Relaxed structures from a DFT study of an adlayer of N(CH3)2 on Si-terminated PtSi(011) (axes b < a < c)

They can include metastable forms and reference structures, such as a clean host or a free molecule. Learned potentials proposed many of the starting structures, and made any amorphous part.

A slab (C20H60N10Pt48Si48), relaxed in rev-vdW-DF2 with the first 48 atoms held:
186
Lattice="13.2958 0 0 -5.9615 11.8844 0 0 0 25" pbc="T T F"
Si 6.135 1.099 6
Si 12.101 1.52 6
Si 1.321 4.07 6
Si 7.286 4.491 6
Si -3.494 7.041 6
Si 2.472 7.462 6
Si 4.988 10.012 6
Si -2.342 10.433 6
Pt 3.877 0.831 6.859
Pt 8.06 2.352 6.859
Pt -0.938 3.802 6.859
Pt 3.245 5.323 6.859
Pt 7.544 6.773 6.859
Pt -1.569 8.294 6.859
Pt 2.729 9.744 6.859
Pt 6.912 11.265 6.859
Pt 10.164 0.376 7.21
Pt 1.167 1.826 7.21
Pt 5.35 3.347 7.21
Pt 9.648 4.797 7.21
Pt 0.535 6.318 7.21
Pt 4.834 7.768 7.21
Pt -4.279 9.289 7.21
Pt 0.019 10.739 7.21
Si 7.906 0.108 8.069
Si 10.422 2.658 8.069
Si 3.091 3.079 8.069
Si 5.607 5.629 8.069
Si -1.723 6.051 8.069
Si 0.793 8.601 8.069
Si 6.758 9.022 8.069
Si -4.021 11.572 8.069
Si 4.608 0.151 9.099
Si 7.124 2.701 9.099
Si -0.206 3.122 9.099
Si 2.31 5.672 9.099
Si 8.275 6.093 9.099
Si -2.505 8.643 9.099
Si 3.461 9.065 9.099
Si 5.977 11.615 9.099
Pt 0.567 0.984 9.958
Pt 4.866 2.433 9.958
Pt 9.049 3.955 9.958
Pt 0.051 5.405 9.958
Pt 4.234 6.926 9.958
Pt 8.533 8.376 9.958
Pt -0.58 9.897 9.958
Pt 3.719 11.347 9.958
Pt 11.166 1.939 10.216
Pt 2.132 3.447 10.169
Pt 1.537 7.881 10.216
Pt 5.799 9.389 10.168
Pt 6.934 0.452 10.299
Pt 6.349 4.914 10.315
Pt -2.695 6.394 10.299
Pt -3.28 10.856 10.315
Si 2.837 1.283 11.041
Si 6.504 7.226 11.041
Si 8.943 1.638 11.086
Si -1.973 4.22 11.071
Si 4.076 4.707 11.058
Si -0.687 7.58 11.086
Si 1.695 10.162 11.07
Si 7.743 10.65 11.059
Si 5.434 1.499 12.3
Si 7.936 4.084 12.273
Si 0.581 4.593 12.253
Si 9.099 7.441 12.301
Si -1.693 10.026 12.273
Si 4.248 10.536 12.253
Pt 1.414 2.34 12.722
Pt 5.08 8.283 12.721
Pt 2.847 4.688 13.032
Pt 6.514 10.628 13.032
Pt 5.525 3.791 13.088
Pt 9.922 5.247 13.073
Pt -4.103 9.733 13.09
Pt 0.293 11.189 13.072
Pt 3.42 0.322 13.17
Pt 10.483 0.924 13.181
Pt 7.77 1.815 13.15
Pt -1.28 3.322 13.182
Pt 7.083 6.263 13.169
Pt 0.852 6.867 13.18
Pt -1.859 7.757 13.15
Pt 2.386 9.267 13.183
Si -0.374 1.011 13.36
Si 3.29 6.957 13.358
Si 3.504 2.586 14.098
Si 7.17 8.527 14.099
Si 9.779 3.065 14.217
Si -1.12 5.632 14.153
Si 0.149 9.006 14.215
Si 2.548 11.576 14.155
Si 5.447 5.538 14.791
Si -4.17 11.479 14.794
N 0.276 0.651 15.219
N 3.936 6.6 15.217
H 5.132 0.929 15.4
H 1.207 2.517 15.426
H 8.801 6.864 15.398
H 4.867 8.466 15.425
H 11.582 0.096 15.624
H 1.941 6.088 15.636
H -0.538 2.522 15.677
H 6.037 2.873 15.726
H 3.072 4.746 15.662
H 3.122 8.468 15.68
H 6.789 10.67 15.69
N 3.585 2.279 15.847
N 7.253 8.214 15.847
H -3.615 8.803 15.76
C 0.387 1.961 15.878
H 7.532 3.765 15.901
N -1.012 5.698 15.896
C 2.945 5.788 15.95
C 4.049 7.908 15.878
H -2.106 9.682 15.875
N 2.653 11.646 15.898
N 9.906 3.177 15.974
N 0.266 9.127 15.972
H -0.279 11.129 16.044
C 6.629 11.713 15.954
H 6.844 0.857 16.128
H 0.561 4.358 16.107
H 9.339 5.172 16.077
H 4.221 10.301 16.12
C 4.473 1.194 16.238
H -2.795 6.771 16.152
C 8.136 7.123 16.233
H 10.53 1.223 16.33
C 6.537 3.625 16.339
C -3.09 9.561 16.344
N 5.758 4.862 16.362
H 0.86 7.169 16.36
N -3.854 10.807 16.364
H 3.913 0.29 16.505
H 8.281 1.78 16.496
H 7.572 6.218 16.487
H -1.363 7.717 16.481
C 7.832 0.787 16.579
C -1.797 6.718 16.582
C 9.625 4.361 16.744
C -0.147 4.906 16.736
C -0.01 10.323 16.724
C 3.514 10.855 16.744
C 10.463 2.172 16.852
H 2.227 3.565 16.883
C 0.81 8.129 16.864
H 5.898 9.5 16.888
H 0.524 1.863 16.964
H 3.062 5.895 17.039
H 4.189 7.809 16.964
H 6.731 11.844 17.042
H 5.09 1.491 17.104
C 3.08 2.908 17.056
H 8.747 7.411 17.106
C 6.747 8.837 17.059
H 11.46 2.465 17.222
H 1.815 8.411 17.225
H 10.514 4.656 17.318
H 0.876 10.614 17.304
H 6.651 3.242 17.365
H -0.706 4.175 17.354
H 0.435 5.529 17.44
H -2.95 9.196 17.373
H 2.95 10.13 17.364
H 4.096 11.48 17.446
H 8.814 4.187 17.481
H -0.83 10.168 17.454
H 7.708 0.536 17.647
H 3.866 3.49 17.566
H 7.534 9.411 17.578
H 1.44 0.435 17.682
H 9.826 2.036 17.747
C 5.617 5.414 17.696
H 5.086 6.369 17.684
H -1.895 6.476 17.654
C -4.007 11.356 17.699
H 2.749 2.129 17.764
H 0.174 8.02 17.763
H 6.408 8.055 17.761
H 6.602 5.592 18.169
H -3.025 11.517 18.184
H 5.063 4.727 18.364
H -4.58 10.676 18.357

A slab (C24H72N12Pt48Si48), relaxed in rev-vdW-DF2 with the first 48 atoms held:
204
Lattice="13.2958 0 0 -5.9615 11.8844 0 0 0 25" pbc="T T F"
Si 6.135 1.099 6
Si 12.101 1.52 6
Si 1.321 4.07 6
Si 7.286 4.491 6
Si -3.494 7.041 6
Si 2.472 7.462 6
Si 4.988 10.012 6
Si -2.342 10.433 6
Pt 3.877 0.831 6.859
Pt 8.06 2.352 6.859
Pt -0.938 3.802 6.859
Pt 3.245 5.323 6.859
Pt 7.544 6.773 6.859
Pt -1.569 8.294 6.859
Pt 2.729 9.744 6.859
Pt 6.912 11.265 6.859
Pt 10.164 0.376 7.21
Pt 1.167 1.826 7.21
Pt 5.35 3.347 7.21
Pt 9.648 4.797 7.21
Pt 0.535 6.318 7.21
Pt 4.834 7.768 7.21
Pt -4.279 9.289 7.21
Pt 0.019 10.739 7.21
Si 7.906 0.108 8.069
Si 10.422 2.658 8.069
Si 3.091 3.079 8.069
Si 5.607 5.629 8.069
Si -1.723 6.051 8.069
Si 0.793 8.601 8.069
Si 6.758 9.022 8.069
Si -4.021 11.572 8.069
Si 4.608 0.151 9.099
Si 7.124 2.701 9.099
Si -0.206 3.122 9.099
Si 2.31 5.672 9.099
Si 8.275 6.093 9.099
Si -2.505 8.643 9.099
Si 3.461 9.065 9.099
Si 5.977 11.615 9.099
Pt 0.567 0.984 9.958
Pt 4.866 2.433 9.958
Pt 9.049 3.955 9.958
Pt 0.051 5.405 9.958
Pt 4.234 6.926 9.958
Pt 8.533 8.376 9.958
Pt -0.58 9.897 9.958
Pt 3.719 11.347 9.958
Pt 2.148 3.472 10.146
Pt 5.826 9.415 10.149
Pt 6.945 0.427 10.18
Pt 11.173 1.951 10.236
Pt -2.679 6.371 10.179
Pt 1.542 7.895 10.241
Pt -3.285 10.847 10.346
Pt 6.346 4.907 10.353
Si 2.861 1.275 11.011
Si 8.945 1.654 11.026
Si -0.687 7.594 11.034
Si 4.075 4.719 11.105
Si 6.546 7.21 11.058
Si 7.736 10.666 11.122
Si -2.032 4.202 11.199
Si 1.639 10.152 11.193
Si 5.402 1.647 12.295
Si 7.949 4.123 12.332
Si 0.414 4.514 12.292
Si 9.038 7.585 12.315
Si -1.651 10.044 12.324
Si 4.092 10.472 12.296
Pt 1.319 2.307 12.545
Pt 4.962 8.261 12.514
Pt 7.726 1.822 12.934
Pt 9.891 5.398 12.873
Pt -1.925 7.762 12.94
Pt 0.27 11.341 12.895
Pt 2.72 4.662 13.013
Pt 6.398 10.594 13.052
Pt 3.416 0.398 13.198
Pt 5.494 3.983 13.207
Si 3.23 6.935 13.246
Pt -4.122 9.919 13.193
Pt 10.366 0.801 13.348
Si -0.411 0.978 13.323
Pt 7.053 6.387 13.31
Pt 0.704 6.756 13.289
Pt -1.51 3.268 13.412
Pt 2.131 9.212 13.407
Si 3.562 2.642 14.055
Si -1.282 5.585 14.179
Si 7.286 8.637 14.164
Si 2.387 11.52 14.182
H 4.991 8.577 14.885
H 1.285 2.734 14.987
Si -4.02 11.675 15.011
N 0.383 0.836 15.135
H 7.408 1.573 15.063
Si 5.507 5.695 15.062
N 3.977 6.755 15.104
H -2.33 7.497 15.132
Si 10.294 2.421 15.225
Si 0.576 8.392 15.181
H -3.076 9.088 15.243
H 6.649 3.146 15.262
H 9.63 5.046 15.325
H 5.217 1.065 15.438
N 8.736 3.18 15.371
H 2.721 5.145 15.391
N -0.997 9.11 15.372
H -0.079 10.962 15.441
H -0.372 2.751 15.535
H 7.895 5.07 15.463
H 3.358 8.73 15.464
H 6.645 11.002 15.539
C 0.58 2.205 15.628
C 7.489 2.521 15.609
C 4.268 8.117 15.562
C -2.25 8.468 15.632
H -1.817 10.999 15.566
H 0.836 4.8 15.652
H 8.879 7.028 15.679
H 4.528 10.819 15.659
N 3.609 2.379 15.831
C 8.789 4.542 15.82
H 1.99 6.69 15.753
C 2.905 6.113 15.867
N 7.439 8.532 15.943
C -0.934 10.445 15.893
C 12.741 0.103 15.993
H 11.772 0.604 15.975
N -1.051 5.66 15.962
N 2.6 11.578 15.961
C 4.719 1.547 16.288
C 0.173 5.076 16.477
C 8.223 7.422 16.462
C 3.845 11.053 16.485
H 4.668 8.144 16.566
H 0.928 2.221 16.655
H 7.299 2.23 16.655
H -2.451 8.27 16.693
H 5.846 9.726 16.688
H 6.709 0.315 16.79
H 5.449 2.158 16.833
H 2.317 3.752 16.825
H 4.048 4.185 16.846
H -2.893 6.264 16.839
H 7.569 6.614 16.814
N -3.827 11.464 16.791
C 3.336 3.355 16.879
H 8.879 4.678 16.91
N 5.637 5.561 16.898
H 3.112 5.979 16.924
H -3.973 9.386 16.918
H 13.099 0.003 17.02
H 4.366 0.764 16.976
N 10.619 2.354 17.035
H 6.918 3.885 16.967
N 0.924 8.321 16.981
C 6.69 9.134 17.034
H -0.866 10.516 16.995
C 1.638 11.63 17.049
H -0.042 4.179 17.08
C -2.007 5.672 17.06
H 0.694 5.794 17.138
H 3.676 10.148 17.087
H 4.328 11.794 17.148
H -2.323 4.649 17.32
H 8.839 7.732 17.326
H 3.026 8.332 17.252
H 2.222 1.593 17.438
H -0.579 2.125 17.404
H 1.317 10.622 17.357
H -1.139 8.256 17.549
C -3.665 10.224 17.521
H 8.546 2.552 17.565
C 6.423 4.57 17.623
H 6.303 8.349 17.704
H 7.314 9.788 17.659
C 2.092 0.598 17.83
H 4.406 7.134 17.775
C 2.112 8.226 17.813
H 8.069 0.232 17.923
C 11.77 2.153 17.914
H 3.455 2.877 17.866
H -2.631 10.084 17.886
C 9.531 2.513 18.006
H -1.524 6.107 17.951
C 4.986 6.255 18.021
C -0.149 8.345 17.975
H 5.769 3.983 18.299
H 7.184 5.058 18.262
H 1.149 0.551 18.416
H 2.135 7.267 18.371
H -4.303 10.247 18.425
H 11.663 1.213 18.492
H 2.912 0.419 18.553
H 9.68 3.434 18.607
H 4.315 5.556 18.562
H 2.1 9.027 18.578
H -0.103 9.275 18.579
H 9.545 1.668 18.722
H -1.482 2.974 18.656
H 5.762 6.561 18.748
H -0.014 7.507 18.687

A slab (C24H72N12Pt48Si48), relaxed in rev-vdW-DF2 with the first 48 atoms held:
204
Lattice="13.2958 0 0 -5.9615 11.8844 0 0 0 25" pbc="T T F"
Si 6.135 1.099 6
Si 12.101 1.52 6
Si 1.321 4.07 6
Si 7.286 4.491 6
Si -3.494 7.041 6
Si 2.472 7.462 6
Si 4.988 10.012 6
Si -2.342 10.433 6
Pt 3.877 0.831 6.859
Pt 8.06 2.352 6.859
Pt -0.938 3.802 6.859
Pt 3.245 5.323 6.859
Pt 7.544 6.773 6.859
Pt -1.569 8.294 6.859
Pt 2.729 9.744 6.859
Pt 6.912 11.265 6.859
Pt 10.164 0.376 7.21
Pt 1.167 1.826 7.21
Pt 5.35 3.347 7.21
Pt 9.648 4.797 7.21
Pt 0.535 6.318 7.21
Pt 4.834 7.768 7.21
Pt -4.279 9.289 7.21
Pt 0.019 10.739 7.21
Si 7.906 0.108 8.069
Si 10.422 2.658 8.069
Si 3.091 3.079 8.069
Si 5.607 5.629 8.069
Si -1.723 6.051 8.069
Si 0.793 8.601 8.069
Si 6.758 9.022 8.069
Si -4.021 11.572 8.069
Si 4.608 0.151 9.099
Si 7.124 2.701 9.099
Si -0.206 3.122 9.099
Si 2.31 5.672 9.099
Si 8.275 6.093 9.099
Si -2.505 8.643 9.099
Si 3.461 9.065 9.099
Si 5.977 11.615 9.099
Pt 0.567 0.984 9.958
Pt 4.866 2.433 9.958
Pt 9.049 3.955 9.958
Pt 0.051 5.405 9.958
Pt 4.234 6.926 9.958
Pt 8.533 8.376 9.958
Pt -0.58 9.897 9.958
Pt 3.719 11.347 9.958
Pt 6.933 0.428 10.169
Pt 11.171 1.943 10.231
Pt 2.152 3.451 10.157
Pt 6.323 4.901 10.231
Pt -2.696 6.371 10.169
Pt 1.542 7.885 10.232
Pt 5.82 9.393 10.157
Pt -3.306 10.843 10.231
Si 8.922 1.71 10.986
Si -0.707 7.652 10.986
Si 2.868 1.217 11.062
Si 4.081 4.703 11.109
Si 6.535 7.159 11.061
Si 7.748 10.646 11.109
Si -2.04 4.205 11.15
Si 1.627 10.147 11.15
Si 5.304 1.611 12.285
Si 0.418 4.475 12.277
Si 8.972 7.555 12.285
Si 4.085 10.416 12.277
Pt 1.376 2.308 12.592
Pt 5.045 8.249 12.592
Pt 9.782 5.298 12.822
Pt 0.153 11.24 12.823
Pt 7.623 1.62 12.859
Pt -2.005 7.562 12.859
Pt 2.734 4.683 13.041
Pt 6.4 10.626 13.042
Si -0.444 1.017 13.236
Si 7.998 3.893 13.237
Si 3.223 6.96 13.235
Si -1.631 9.836 13.238
Pt 3.409 0.387 13.338
Pt 10.302 0.779 13.274
Pt 5.49 3.961 13.268
Pt 7.077 6.329 13.336
Pt 0.673 6.721 13.275
Pt -4.139 9.904 13.27
Pt -1.604 3.252 13.378
Pt 2.063 9.194 13.377
Si 3.547 2.669 14.144
Si -1.336 5.54 14.124
Si 7.214 8.611 14.143
Si 2.331 11.482 14.123
Si 5.484 5.728 15.027
Si -4.144 11.671 15.03
N 0.305 0.878 15.112
Si 10.091 2.446 15.056
N 8.442 3.323 15.131
N 3.972 6.82 15.11
Si 0.462 8.388 15.056
H 5.065 8.633 15.148
N -1.186 9.265 15.132
H 7.278 1.553 15.219
H 1.399 2.69 15.15
H -2.353 7.496 15.216
H -0.336 2.86 15.285
H 6.372 3.058 15.315
H 3.33 8.801 15.287
H -3.257 9.002 15.316
H 2.738 5.207 15.521
H 9.338 5.155 15.474
H -0.292 11.098 15.475
H 6.404 11.15 15.522
H 5.125 1.054 15.602
C 0.52 2.241 15.607
C 7.298 2.558 15.643
H 0.834 4.896 15.552
H 8.793 6.997 15.602
C 4.187 8.182 15.606
C -2.331 8.5 15.642
H 4.503 10.84 15.55
H 11.651 0.838 15.833
H 2.022 6.779 15.83
C 12.566 0.258 15.932
N 3.673 2.519 15.929
C 8.567 4.534 15.933
H 7.628 5.08 15.87
N -1.09 5.648 15.909
C 2.937 6.199 15.93
N 7.337 8.458 15.929
C -1.062 10.476 15.934
H -2.001 11.022 15.872
N 2.578 11.589 15.909
C 4.566 1.49 16.435
C 0.188 5.153 16.397
C 8.233 7.433 16.435
C 3.856 11.094 16.396
H 0.589 2.25 16.689
H 7.323 2.508 16.725
H 4.258 8.191 16.688
H -2.306 8.448 16.724
N 5.637 5.536 16.843
N -3.991 11.479 16.846
H 6.751 0.338 16.873
H 4.022 0.682 16.943
N 10.292 2.315 16.867
H 2.15 3.674 16.879
H 10.708 4.539 16.932
H -2.878 6.282 16.874
H 7.691 6.625 16.944
N 0.665 8.257 16.868
H 5.818 9.618 16.878
H 1.081 10.479 16.931
H 12.849 0.199 16.986
C 3.205 3.398 16.995
H 0.072 4.269 17.037
H 8.797 4.318 16.982
C -2.1 5.514 16.951
H 0.698 5.913 17.009
H 3.219 6.143 16.985
C 6.872 9.34 16.994
H 3.74 10.208 17.033
H -0.832 10.26 16.983
C 1.568 11.454 16.95
H 4.365 11.852 17.011
H -1.007 2.951 17.071
H 5.819 3.458 17.108
H 3.779 4.321 17.062
H 2.663 8.889 17.071
H -3.804 9.402 17.11
H 7.448 10.262 17.06
H 5.28 1.884 17.173
H 8.947 7.83 17.172
H 1.934 1.644 17.405
H 5.606 7.585 17.402
H 8.411 1.528 17.466
H -1.217 7.472 17.469
C 11.493 2.523 17.658
C 5.964 4.375 17.653
C 1.866 8.463 17.658
C -3.663 10.319 17.656
C 1.842 0.661 17.837
C 5.511 6.602 17.833
C 9.284 2.009 17.878
H -1.624 5.618 17.939
C -0.344 7.952 17.879
H 2.043 11.559 17.938
H 3.31 2.887 17.965
H 6.997 4.421 18.047
H 6.977 8.829 17.964
H 11.842 1.583 18.127
H 2.213 7.522 18.127
H -2.631 10.368 18.052
H 0.89 0.587 18.405
H 8.98 2.918 18.44
H 4.559 6.531 18.401
H -0.644 8.861 18.443
H 11.278 3.224 18.487
H 5.295 4.34 18.533
H 1.652 9.164 18.487
H -4.334 10.281 18.535
H 2.653 0.565 18.585
H 9.711 1.314 18.626
H 6.322 6.504 18.581
H 0.084 7.255 18.625

A slab (C24H72N12Pt48Si48), relaxed in rev-vdW-DF2 with the first 48 atoms held:
204
Lattice="13.2958 0 0 -5.9615 11.8844 0 0 0 25" pbc="T T F"
Si 6.135 1.099 6
Si 12.101 1.52 6
Si 1.321 4.07 6
Si 7.286 4.491 6
Si -3.494 7.041 6
Si 2.472 7.462 6
Si 4.988 10.012 6
Si -2.342 10.433 6
Pt 3.877 0.831 6.859
Pt 8.06 2.352 6.859
Pt -0.938 3.802 6.859
Pt 3.245 5.323 6.859
Pt 7.544 6.773 6.859
Pt -1.569 8.294 6.859
Pt 2.729 9.744 6.859
Pt 6.912 11.265 6.859
Pt 10.164 0.376 7.21
Pt 1.167 1.826 7.21
Pt 5.35 3.347 7.21
Pt 9.648 4.797 7.21
Pt 0.535 6.318 7.21
Pt 4.834 7.768 7.21
Pt -4.279 9.289 7.21
Pt 0.019 10.739 7.21
Si 7.906 0.108 8.069
Si 10.422 2.658 8.069
Si 3.091 3.079 8.069
Si 5.607 5.629 8.069
Si -1.723 6.051 8.069
Si 0.793 8.601 8.069
Si 6.758 9.022 8.069
Si -4.021 11.572 8.069
Si 4.608 0.151 9.099
Si 7.124 2.701 9.099
Si -0.206 3.122 9.099
Si 2.31 5.672 9.099
Si 8.275 6.093 9.099
Si -2.505 8.643 9.099
Si 3.461 9.065 9.099
Si 5.977 11.615 9.099
Pt 0.567 0.984 9.958
Pt 4.866 2.433 9.958
Pt 9.049 3.955 9.958
Pt 0.051 5.405 9.958
Pt 4.234 6.926 9.958
Pt 8.533 8.376 9.958
Pt -0.58 9.897 9.958
Pt 3.719 11.347 9.958
Pt 2.158 3.474 10.148
Pt 5.825 9.416 10.148
Pt 6.945 0.427 10.177
Pt 11.174 1.952 10.239
Pt -2.684 6.369 10.177
Pt 1.545 7.894 10.239
Pt 6.344 4.906 10.351
Pt -3.285 10.849 10.351
Si 2.877 1.268 11.042
Si 8.943 1.654 11.018
Si 6.544 7.21 11.043
Si -0.686 7.596 11.018
Si 4.073 4.721 11.12
Si 7.74 10.664 11.12
Si -2.033 4.207 11.194
Si 1.635 10.149 11.194
Si 5.384 1.658 12.313
Si 7.953 4.12 12.331
Si 0.419 4.518 12.287
Si 9.051 7.601 12.313
Si -1.676 10.062 12.331
Si 4.087 10.46 12.287
Pt 1.304 2.31 12.516
Pt 4.971 8.252 12.516
Pt 7.718 1.819 12.922
Pt 9.889 5.402 12.882
Pt -1.911 7.761 12.922
Pt 0.26 11.344 12.882
Pt 2.725 4.657 13.04
Pt 6.392 10.599 13.041
Pt 5.501 3.998 13.21
Pt -4.127 9.941 13.21
Pt 3.402 0.44 13.281
Pt 10.351 0.802 13.312
Si -0.412 0.98 13.286
Pt 7.069 6.382 13.281
Pt 0.723 6.745 13.312
Si 3.255 6.923 13.286
Pt -1.532 3.263 13.405
Pt 2.136 9.206 13.405
Si 3.596 2.685 14.136
Si 7.264 8.627 14.137
Si -1.28 5.576 14.168
Si 2.387 11.518 14.168
H 1.28 2.716 14.855
H 4.948 8.658 14.855
H 7.301 1.561 15.025
H -2.328 7.503 15.025
N 0.37 0.846 15.147
Si 5.571 5.728 15.098
N 4.037 6.788 15.147
Si -4.057 11.671 15.098
Si 10.219 2.431 15.178
Si 0.59 8.373 15.178
H 6.551 3.127 15.288
H 9.542 5.022 15.329
H -3.078 9.069 15.287
H -0.087 10.964 15.329
N 8.644 3.16 15.351
N -0.985 9.102 15.352
H -0.337 2.794 15.489
H 2.857 5.13 15.466
H 7.817 5.054 15.545
H 3.331 8.736 15.489
H -1.812 10.996 15.546
H 6.525 11.072 15.466
H 5.167 1.058 15.618
C 0.607 2.234 15.567
C 7.399 2.493 15.598
H 8.835 7.001 15.619
C 4.275 8.175 15.567
C -2.229 8.435 15.598
H 0.856 4.865 15.655
H 4.523 10.807 15.655
H 11.691 0.705 15.829
C 8.719 4.507 15.845
H 2.063 6.648 15.829
C -0.91 10.449 15.845
C 12.633 0.167 15.934
N 3.651 2.485 15.908
N -1.062 5.657 15.948
C 3.003 6.109 15.934
N 7.32 8.428 15.908
N 2.605 11.599 15.948
C 4.623 1.543 16.436
C 8.29 7.485 16.437
C 0.178 5.119 16.476
C 3.845 11.062 16.476
H 7.232 2.171 16.638
H 1.047 2.322 16.552
H -2.397 8.113 16.638
H 4.715 8.264 16.552
H 6.695 0.277 16.779
H 2.259 3.838 16.776
H -2.934 6.219 16.779
H 5.926 9.78 16.775
H 8.854 4.605 16.933
N 5.691 5.548 16.919
H -0.775 10.547 16.933
N -3.938 11.49 16.919
H 12.871 0.046 16.988
H 4.125 0.763 17.038
N 10.559 2.373 16.982
C 3.175 3.297 17.013
H 6.791 3.744 17.049
C -2.035 5.66 17.03
H 3.242 5.988 16.987
H 7.791 6.705 17.037
N 0.93 8.314 16.982
C 6.841 9.239 17.013
H -2.84 9.684 17.049
C 1.632 11.602 17.03
H 5.341 2.057 17.095
H -0.008 4.22 17.084
H 0.672 5.857 17.134
H 9.008 7.998 17.097
H 3.659 10.163 17.085
H 4.339 11.8 17.134
H -0.632 2.312 17.268
H 3.929 4.029 17.338
H 10.96 4.636 17.302
H 3.035 8.254 17.268
H 7.595 9.972 17.34
H 1.331 10.579 17.303
H 8.491 2.417 17.549
H -1.138 8.358 17.549
H 0.973 1.33 17.734
C 6.401 4.522 17.674
H 4.637 7.271 17.735
C -3.228 10.464 17.674
C 11.742 2.249 17.823
C 2.114 8.192 17.822
H 8.046 0.185 17.922
H 2.961 2.641 17.875
H -1.582 6.127 17.922
H 6.627 8.583 17.875
C 1.501 0.432 18.018
C 9.484 2.447 17.974
C 5.167 6.373 18.019
C -0.144 8.388 17.974
H 7.234 4.961 18.257
H -2.394 10.902 18.256
H 11.73 1.298 18.392
H 5.718 4.053 18.41
H 2.102 7.24 18.392
H -3.912 9.996 18.41
H 11.751 3.062 18.576
H 9.579 3.372 18.581
H 2.123 9.005 18.575
H -0.051 9.313 18.58
H 2.34 0.732 18.674
H 9.573 1.6 18.683
H 4.482 5.771 18.651
H 6.006 6.675 18.675
H -0.055 7.542 18.683
H -5.146 11.716 18.651
